Relaxed surfaces of AgCu2Sn (P63/mmc)

Miller indices refer to the conventional cell with roughly a = 4.5 Å, c = 7.6 Å. A slab's termination, or an adsorbate's site, needn't be the most stable one. Unless it was free, the lattice is the bulk crystal's, which may come from another functional.

A (11-20) slab (8 Ag, 16 Cu and 8 Sn atoms), relaxed in r2SCAN with the first 16 atoms held:
32
Lattice="7.5971 0 0 0 7.774 0 0 0 20.9793" pbc="T T F"
Ag 3.799 0 9.393
Cu 1.266 0.714 9.393
Sn 6.331 1.944 9.393
Cu 1.266 3.173 9.393
Ag 3.799 3.887 9.393
Cu 6.331 4.601 9.393
Sn 1.266 5.831 9.393
Cu 6.331 7.06 9.393
Ag 0 0 11.586
Cu 5.065 0.714 11.586
Sn 2.532 1.944 11.586
Cu 5.065 3.173 11.586
Ag 0 3.887 11.586
Cu 2.532 4.601 11.586
Sn 5.065 5.831 11.586
Cu 2.532 7.06 11.586
Ag 0 0 7.115
Ag 0 3.887 7.115
Sn 2.5 1.944 7.171
Sn 5.097 5.831 7.171
Cu 5.02 0.713 7.279
Cu 5.02 3.174 7.279
Cu 2.577 4.6 7.279
Cu 2.577 7.061 7.279
Cu 1.221 0.713 13.7
Cu 1.221 3.174 13.7
Cu 6.376 4.6 13.7
Cu 6.376 7.061 13.7
Sn 6.299 1.944 13.809
Sn 1.298 5.831 13.809
Ag 3.799 0 13.864
Ag 3.799 3.887 13.864

A (11-20) slab (8 Ag, 16 Cu and 8 Sn atoms), relaxed in r2SCAN with the first 16 atoms held:
32
Lattice="7.5971 0 0 0 7.774 0 0 0 20.9793" pbc="T T F"
Ag 0 0 5.865
Sn 2.5 1.944 5.921
Ag 0 3.887 5.865
Sn 5.097 5.831 5.921
Cu 5.02 0.713 6.029
Cu 5.02 3.174 6.029
Cu 2.577 4.6 6.029
Cu 2.577 7.061 6.029
Ag 3.799 0 8.143
Cu 1.266 0.714 8.143
Sn 6.331 1.944 8.143
Cu 1.266 3.173 8.143
Ag 3.799 3.887 8.143
Cu 6.331 4.601 8.143
Sn 1.266 5.831 8.143
Cu 6.331 7.06 8.143
Ag 0 0 10.246
Ag 0 3.887 10.246
Cu 5.054 0.713 10.392
Sn 2.561 1.944 10.441
Cu 5.054 3.174 10.392
Cu 2.543 4.6 10.392
Sn 5.037 5.831 10.441
Cu 2.543 7.061 10.392
Cu 1.181 0.696 12.426
Cu 1.181 3.191 12.426
Cu 6.417 4.583 12.426
Cu 6.417 7.078 12.426
Sn 6.305 1.944 12.576
Sn 1.292 5.831 12.576
Ag 3.799 0 12.67
Ag 3.799 3.887 12.67

A (11-20) slab with H2O added as an adsorbate (8 Ag, 16 Cu, 2 H, 1 O and 8 Sn atoms), relaxed in r2SCAN with the first 16 atoms held:
35
Lattice="7.5971 0 0 0 7.774 0 0 0 20.9793" pbc="T T F"
Ag 0 0 5.865
Sn 2.5 1.944 5.921
Ag 0 3.887 5.865
Sn 5.097 5.831 5.921
Cu 5.02 0.713 6.029
Cu 5.02 3.174 6.029
Cu 2.577 4.6 6.029
Cu 2.577 7.061 6.029
Ag 3.799 0 8.143
Cu 1.266 0.714 8.143
Sn 6.331 1.944 8.143
Cu 1.266 3.173 8.143
Ag 3.799 3.887 8.143
Cu 6.331 4.601 8.143
Sn 1.266 5.831 8.143
Cu 6.331 7.06 8.143
Sn 5.09 5.856 10.214
Ag 0.076 7.356 10.249
Cu 5.22 0.748 10.409
Sn 2.743 1.914 10.381
Cu 2.251 4.54 10.365
Cu 2.628 7.003 10.358
Ag 0.031 2.774 10.471
Cu 5.029 3.255 10.493
Cu 1.046 0.857 12.246
Cu 6.599 4.582 12.19
Cu 6.332 7.104 12.418
Ag 3.916 4.775 12.531
Cu 1.436 3.391 12.556
Ag 3.74 7.761 12.646
Sn 1.267 6.027 12.66
Sn 6.081 1.98 12.779
H 3.05 2.488 14.405
O 2.115 2.728 14.503
H 1.668 1.892 14.698

A (11-20) slab with H2O added as an adsorbate (8 Ag, 16 Cu, 2 H, 1 O and 8 Sn atoms), relaxed in r2SCAN with the first 16 atoms held:
35
Lattice="7.5971 0 0 0 7.774 0 0 0 20.9793" pbc="T T F"
Ag 0 0 5.865
Sn 2.5 1.944 5.921
Ag 0 3.887 5.865
Sn 5.097 5.831 5.921
Cu 5.02 0.713 6.029
Cu 5.02 3.174 6.029
Cu 2.577 4.6 6.029
Cu 2.577 7.061 6.029
Ag 3.799 0 8.143
Cu 1.266 0.714 8.143
Sn 6.331 1.944 8.143
Cu 1.266 3.173 8.143
Ag 3.799 3.887 8.143
Cu 6.331 4.601 8.143
Sn 1.266 5.831 8.143
Cu 6.331 7.06 8.143
Ag 7.482 3.651 10.228
Ag 7.491 0.237 10.252
Sn 4.98 5.826 10.347
Cu 2.407 7.076 10.312
Cu 2.434 4.586 10.369
Cu 4.913 0.704 10.526
Sn 2.527 1.945 10.492
Cu 4.896 3.197 10.576
Cu 1.166 0.699 12.449
Cu 1.134 3.215 12.418
Cu 6.355 4.578 12.373
Cu 6.327 7.069 12.377
Sn 1.14 5.853 12.525
Sn 6.307 1.927 12.607
Ag 3.672 7.36 12.683
Ag 3.687 4.349 12.759
H 2.785 2.48 14.666
H 4.293 2.545 14.908
O 3.498 3.095 14.892

A (11-20) slab (8 Ag, 16 Cu and 8 Sn atoms), relaxed in r2SCAN with the first 16 atoms held:
32
Lattice="7.5971 0 0 0 7.774 0 0 0 20.9793" pbc="T T F"
Ag 0 0 5.865
Sn 2.5 1.944 5.921
Ag 0 3.887 5.865
Sn 5.097 5.831 5.921
Cu 5.02 0.713 6.029
Cu 5.02 3.174 6.029
Cu 2.577 4.6 6.029
Cu 2.577 7.061 6.029
Ag 3.799 0 8.143
Cu 1.266 0.714 8.143
Sn 6.331 1.944 8.143
Cu 1.266 3.173 8.143
Ag 3.799 3.887 8.143
Cu 6.331 4.601 8.143
Sn 1.266 5.831 8.143
Cu 6.331 7.06 8.143
Ag 7.482 0.254 10.247
Ag 7.481 3.631 10.246
Cu 2.405 4.585 10.326
Sn 4.993 5.83 10.318
Cu 2.404 7.072 10.322
Cu 4.9 0.698 10.544
Sn 2.521 1.942 10.515
Cu 4.898 3.188 10.55
Cu 1.141 3.206 12.449
Cu 6.333 4.582 12.377
Cu 6.33 7.076 12.376
Cu 1.142 0.683 12.45
Sn 1.137 5.832 12.535
Sn 6.268 1.942 12.628
Ag 3.673 4.349 12.689
Ag 3.672 7.335 12.69

A (11-20) slab with NH3 added as an adsorbate (8 Ag, 16 Cu, 3 H, 1 N and 8 Sn atoms), relaxed in r2SCAN with the first 16 atoms held:
36
Lattice="7.5971 0 0 0 7.774 0 0 0 20.9793" pbc="T T F"
Ag 0 0 5.865
Sn 2.5 1.944 5.921
Ag 0 3.887 5.865
Sn 5.097 5.831 5.921
Cu 5.02 0.713 6.029
Cu 5.02 3.174 6.029
Cu 2.577 4.6 6.029
Cu 2.577 7.061 6.029
Ag 3.799 0 8.143
Cu 1.266 0.714 8.143
Sn 6.331 1.944 8.143
Cu 1.266 3.173 8.143
Ag 3.799 3.887 8.143
Cu 6.331 4.601 8.143
Sn 1.266 5.831 8.143
Cu 6.331 7.06 8.143
Ag 7.531 0.42 10.247
Sn 2.511 1.92 10.206
Cu 4.978 0.773 10.346
Cu 5.358 3.237 10.376
Sn 4.852 5.858 10.377
Cu 2.385 7.029 10.402
Cu 2.56 4.523 10.482
Ag 7.549 4.97 10.483
Cu 1.003 3.191 12.195
Cu 6.546 6.923 12.232
Cu 1.268 0.671 12.42
Ag 3.67 2.999 12.525
Ag 3.858 0.031 12.635
Sn 6.333 1.754 12.636
Cu 6.13 4.415 12.598
Sn 1.523 5.798 12.757
N 5.587 4.983 14.508
H 4.639 5.352 14.51
H 6.196 5.71 14.871
H 5.616 4.196 15.147

A (11-20) slab (8 Ag, 16 Cu and 8 Sn atoms), relaxed in r2SCAN with the first 16 atoms held:
32
Lattice="7.5971 0 0 0 7.774 0 0 0 20.9793" pbc="T T F"
Ag 0 0 5.865
Sn 2.5 1.944 5.921
Ag 0 3.887 5.865
Sn 5.097 5.831 5.921
Cu 5.02 0.713 6.029
Cu 5.02 3.174 6.029
Cu 2.577 4.6 6.029
Cu 2.577 7.061 6.029
Ag 3.799 0 8.143
Cu 1.266 0.714 8.143
Sn 6.331 1.944 8.143
Cu 1.266 3.173 8.143
Ag 3.799 3.887 8.143
Cu 6.331 4.601 8.143
Sn 1.266 5.831 8.143
Cu 6.331 7.06 8.143
Ag 7.454 0.549 10.28
Sn 2.5 1.941 10.295
Cu 5.341 3.212 10.317
Cu 4.896 0.75 10.408
Cu 2.378 4.552 10.368
Ag 7.474 5.348 10.417
Cu 2.287 7.072 10.435
Sn 4.702 5.835 10.544
Cu 0.89 3.211 12.071
Cu 6.406 6.995 12.321
Cu 6.231 4.431 12.432
Cu 1.124 0.654 12.472
Ag 3.655 3.467 12.496
Ag 3.735 0.074 12.685
Sn 6.192 1.837 12.698
Sn 1.37 5.775 12.824
